Relaxed crystal structures

CsAsO3 (P-421c), relaxed in r2SCAN:
{"group": "P-42_1c", "cell": {"a": 8.269, "c": 11.78}, "sites": [["Cs", "4c", 0, 0, 0.3277], ["Cs", "4d", 0, 0.5, 0.255], ["As", "8e", 0.2168, 0.1575, 0.9671], ["O", "8e", 0.0545, 0.195, 0.0606], ["O", "8e", 0.3831, 0.1966, 0.037], ["O", "8e", 0.1924, 0.2316, 0.8389]]}

CsNbO3 (P-421c), relaxed in r2SCAN:
{"group": "P-42_1c", "cell": {"a": 8.5, "c": 12.158}, "sites": [["Cs", "4c", 0, 0, 0.3217], ["Cs", "4d", 0, 0.5, 0.2782], ["Nb", "8e", 0.2426, 0.1747, 0.9638], ["O", "8e", 0.0523, 0.2396, 0.0397], ["O", "8e", 0.4221, 0.2346, 0.0263], ["O", "8e", 0.2419, 0.236, 0.8233]]}

CsNbO3 (P21/c), relaxed in r2SCAN:
{"group": "P2_1/c", "cell": {"a": 5.129, "b": 16.026, "c": 9.257, "beta": 93.17}, "sites": [["Cs", "4e", 0.0947, 0.2419, 0.2068], ["Cs", "4e", 0.3842, 0.6068, 0.0121], ["Nb", "4e", 0.0288, 0.5018, 0.3153], ["Nb", "4e", 0.4608, 0.6043, 0.5528], ["O", "4e", 0.1079, 0.0443, 0.3501], ["O", "4e", 0.1713, 0.608, 0.6737], ["O", "4e", 0.2489, 0.5999, 0.3697], ["O", "4e", 0.2492, 0.0354, 0.0403], ["O", "4e", 0.3224, 0.0647, 0.7663], ["O", "4e", 0.439, 0.211, 0.9564]]}

CsAsO3 (P21/c), relaxed in r2SCAN:
{"group": "P2_1/c", "cell": {"a": 6.993, "b": 4.505, "c": 14.125, "beta": 113.16}, "sites": [["Cs", "4e", 0.1868, 0.1447, 0.4072], ["As", "4e", 0.3596, 0.5068, 0.6777], ["O", "4e", 0.1478, 0.1547, 0.1757], ["O", "4e", 0.3649, 0.6705, 0.5751], ["O", "4e", 0.4281, 0.7444, 0.2835]]}

CsAsO3 (Cmce), relaxed in r2SCAN:
{"group": "Cmce", "cell": {"a": 11.812, "b": 13.116, "c": 11.717}, "sites": [["Cs", "8f", 0, 0.4696, 0.1951], ["Cs", "8e", 0.25, 0.2537, 0.25], ["As", "8d", 0.2045, 0, 0], ["As", "8f", 0, 0.1584, 0.0352], ["O", "16g", 0.1128, 0.0779, 0.0823], ["O", "16g", 0.2728, 0.9313, 0.094], ["O", "8f", 0, 0.2515, 0.128], ["O", "8f", 0, 0.173, 0.8966]]}
